Relaxed structures: P42/mnm ZnSb2O6(101) on R-3c TeO3(01-12)

1 cell of ZnSb2O6(101) on 2 of TeO3(01-12), with [010] along [2-1-10]; the film is strained by +4.6% and −0.4% in the plane and −2.1% along its normal. The learned potential PET-MAD placed the film on the substrate, for up to three pairs of terminations. DFT then relaxed up to 6 Å on each side of the interface, with the rest of the substrate held and the rest of the film rigid, and the same atoms of each slab alone.

The interface (132 O, 20 Sb, 24 Te and 10 Zn atoms), relaxed in r2SCAN+rVV10:
186
Lattice="4.883 0 0 0 10.3623 0 0 0 56" pbc="T T F"
O 1.808 4.127 6.911
O 1.808 9.308 6.911
O 3.468 2.418 8.082
O 3.468 7.599 8.082
O 4.136 5.045 8.184
O 4.136 10.226 8.184
Te 2.454 4.055 8.585
Te 2.454 9.236 8.585
Te 4.869 1.45 8.934
Te 4.869 6.631 8.934
O 1.648 0.573 9.22
O 1.648 5.754 9.22
O 0.911 3.06 9.315
O 0.911 8.241 9.315
O 3.135 3.898 10.452
O 3.135 9.079 10.452
O 4.087 1.294 10.618
O 4.087 6.475 10.618
O 1.568 2.102 11.794
O 0.856 4.711 11.777
O 1.568 7.283 11.794
O 0.856 9.892 11.777
Te 2.444 3.747 12.288
Te 2.444 8.928 12.288
Te 0.004 1.151 12.367
Te 0.004 6.332 12.367
O 3.319 0.186 12.842
O 4.005 2.777 12.842
O 3.319 5.368 12.842
O 4.005 7.958 12.842
O 0.686 1.013 14.117
O 1.755 3.604 14.117
O 0.686 6.194 14.117
O 1.755 8.785 14.117
O 3.319 1.84 15.392
O 4.005 4.431 15.392
O 3.319 7.021 15.392
O 4.005 9.612 15.392
Te 0 0.869 15.891
Te 2.442 3.459 15.891
Te 0 6.05 15.891
Te 2.442 8.64 15.891
O 0.877 2.487 16.39
O 1.564 5.078 16.39
O 0.877 7.668 16.39
O 1.564 10.259 16.39
O 4.196 0.724 17.665
O 3.128 3.314 17.665
O 4.196 5.905 17.665
O 3.128 8.495 17.665
O 1.564 1.551 18.941
O 0.877 4.141 18.941
O 1.564 6.732 18.941
O 0.877 9.323 18.941
Te 0 0.579 19.439
Te 2.442 3.17 19.439
Te 0 5.76 19.439
Te 2.442 8.351 19.439
O 4.005 2.198 19.938
O 3.319 4.788 19.938
O 4.005 7.379 19.938
O 3.319 9.97 19.938
O 0.686 0.434 21.213
O 1.755 3.025 21.213
O 0.686 5.615 21.213
O 1.755 8.206 21.213
O 3.319 1.261 22.488
O 4.005 3.852 22.488
O 3.319 6.443 22.488
O 4.005 9.033 22.488
Te 0.001 0.294 23.011
Te 2.441 2.877 23.005
Te 0.004 5.474 22.97
Te 2.441 8.062 22.995
O 0.87 1.919 23.503
O 1.567 4.512 23.502
O 0.874 7.088 23.505
O 1.572 9.68 23.517
O 4.183 5.365 24.731
O 4.233 0.18 24.792
O 3.076 2.689 24.8
O 3.08 7.865 24.791
O 0.804 3.539 25.983
O 0.745 8.712 26.116
O 1.484 0.99 26.259
O 1.536 6.171 26.255
Te 4.842 5.136 26.482
Te 4.789 0.018 26.649
Te 2.385 2.622 26.608
Te 2.378 7.854 26.57
O 3.105 9.561 26.785
O 3.19 4.309 26.883
O 3.961 6.769 27.05
O 3.955 1.682 27.111
O 1.925 2.744 28.41
O 0.193 4.913 28.378
O 2.343 7.938 28.5
O 0.103 9.879 28.469
Zn 3.652 6.133 29.023
O 2.582 0.466 29.725
Sb 3.546 9.149 29.747
Sb 1.084 3.784 29.838
O 4.709 2.361 29.891
O 2.122 5.534 29.888
O 4.654 7.495 29.944
O 2.171 8.367 31.03
O 2.432 3.164 31.097
Sb 3.506 1.48 31.151
O 0.086 4.974 31.153
Sb 1.146 6.693 31.213
O 4.479 10.083 31.253
O 2.063 0.9 32.432
O 2.586 6.08 32.443
Zn 3.544 4.225 32.55
Zn 1.111 9.448 32.5
O 4.494 2.396 32.637
O 0.16 7.576 32.669
O 1.967 3.623 33.769
O 2.668 8.797 33.768
Sb 1.091 1.82 33.884
Sb 3.546 7.007 33.901
O 0.147 0.093 34.073
O 4.49 5.273 34.077
O 2.59 1.174 35.071
O 2.05 6.354 35.072
Sb 1.099 4.619 35.261
Sb 3.541 9.802 35.261
O 0.22 2.82 35.38
O 4.421 8.002 35.38
O 2.588 4.025 36.482
O 2.051 9.208 36.48
Zn 3.54 2.182 36.615
Zn 1.101 7.362 36.614
O 4.494 0.341 36.748
O 0.148 5.518 36.751
O 1.979 1.541 37.851
O 2.663 6.722 37.851
Sb 3.542 4.923 37.971
Sb 1.098 10.104 37.97
O 4.49 3.188 38.159
O 0.147 8.37 38.156
O 2.05 4.269 39.155
O 2.59 9.451 39.154
Sb 1.099 2.533 39.344
Sb 3.541 7.716 39.343
O 0.22 0.734 39.463
O 4.421 5.917 39.462
O 2.588 1.94 40.564
O 2.051 7.122 40.563
Zn 3.54 0.097 40.698
Zn 1.101 5.277 40.697
O 0.148 3.433 40.834
O 4.494 8.618 40.83
O 2.663 4.636 41.933
O 1.979 9.818 41.934
Sb 3.542 2.838 42.054
Sb 1.098 8.018 42.053
O 4.49 1.102 42.242
O 0.147 6.285 42.238
O 2.05 2.183 43.237
O 2.59 7.366 43.236
Sb 1.099 0.448 43.427
Sb 3.541 5.631 43.426
O 4.404 3.832 43.574
O 0.224 9.008 43.553
O 2.634 10.24 44.576
Zn 1.093 3.265 44.745
O 2.008 5.089 44.693
Zn 3.512 8.355 44.779
O 0.194 1.388 44.895
O 4.476 6.508 44.958
O 2.626 2.551 45.903
Sb 3.584 0.794 46.051
O 2.027 7.784 46.093
O 4.525 9.425 46.225
Sb 1.086 5.982 46.264
O 0.126 4.233 46.543
O 2.222 0.072 47.248
Sb 3.336 3.544 47.44
O 2.574 5.32 47.394
O 4.458 1.806 47.534
Sb 1.01 8.833 47.474
O 0.272 7.027 47.747
Zn 1.25 1.251 48.586
O 2.233 2.872 48.839
O 0.582 9.793 49.044

The strained slab of P42/mnm ZnSb2O6(101) alone (60 O, 20 Sb and 10 Zn atoms), relaxed in r2SCAN+rVV10:
90
Lattice="4.883 0 0 0 10.3623 0 0 0 34.56" pbc="T T F"
O 3.049 8.024 6.897
O 4.685 4.574 7.112
Zn 3.7 6.197 7.367
O 2.722 0.405 8.193
O 2.021 5.634 8.419
Sb 0.898 3.906 8.506
Sb 3.455 8.966 8.473
O 0.132 2.14 8.56
O 4.654 7.36 8.725
O 2.568 3.203 9.378
Sb 3.529 1.455 9.662
O 2.084 8.372 9.71
O 4.466 10.015 9.848
Sb 1.146 6.644 9.904
O 0.192 4.883 10.045
O 2.035 0.933 10.966
O 2.639 6.066 11.06
O 4.436 2.347 11.241
Zn 3.522 4.178 11.19
Zn 1.077 9.437 11.162
O 0.201 7.557 11.38
O 1.949 3.607 12.356
O 2.679 8.792 12.39
Sb 1.084 1.804 12.477
Sb 3.559 6.99 12.536
O 0.148 0.077 12.698
O 4.491 5.257 12.701
O 2.591 1.158 13.696
O 2.051 6.338 13.697
Sb 1.1 4.603 13.886
Sb 3.542 9.786 13.886
O 0.221 2.804 14.005
O 4.422 7.986 14.004
O 2.589 4.009 15.106
O 2.052 9.192 15.105
Zn 3.54 2.166 15.24
Zn 1.102 7.346 15.239
O 4.495 0.325 15.372
O 0.149 5.502 15.376
O 1.979 1.525 16.476
O 2.664 6.706 16.475
Sb 3.543 4.907 16.596
Sb 1.099 10.088 16.595
O 4.491 3.171 16.784
O 0.148 8.354 16.78
O 2.051 4.253 17.78
O 2.591 9.435 17.778
Sb 1.1 2.517 17.969
Sb 3.542 7.7 17.968
O 0.221 0.718 18.087
O 4.422 5.901 18.087
O 2.589 1.924 19.189
O 2.052 7.106 19.188
Zn 3.54 0.081 19.323
Zn 1.102 5.261 19.321
O 0.149 3.417 19.458
O 4.495 8.602 19.455
O 2.664 4.62 20.558
O 1.979 9.802 20.558
Sb 3.543 2.822 20.678
Sb 1.099 8.002 20.677
O 4.491 1.086 20.867
O 0.148 6.269 20.863
O 2.051 2.167 21.862
O 2.591 7.35 21.861
Sb 1.1 0.432 22.051
Sb 3.542 5.615 22.051
O 4.405 3.816 22.198
O 0.225 8.992 22.177
O 2.635 10.224 23.201
O 2.009 5.073 23.317
Zn 1.094 3.249 23.37
Zn 3.513 8.339 23.404
O 0.194 1.372 23.52
O 4.477 6.492 23.583
O 2.627 2.535 24.528
Sb 3.585 0.778 24.676
O 2.028 7.768 24.718
O 4.525 9.409 24.849
Sb 1.087 5.966 24.888
O 0.127 4.217 25.167
O 2.223 0.056 25.873
O 2.574 5.304 26.019
Sb 3.336 3.528 26.065
Sb 1.01 8.817 26.099
O 4.459 1.79 26.159
O 0.273 7.011 26.372
Zn 1.251 1.235 27.21
O 2.234 2.856 27.464
O 0.583 9.777 27.669
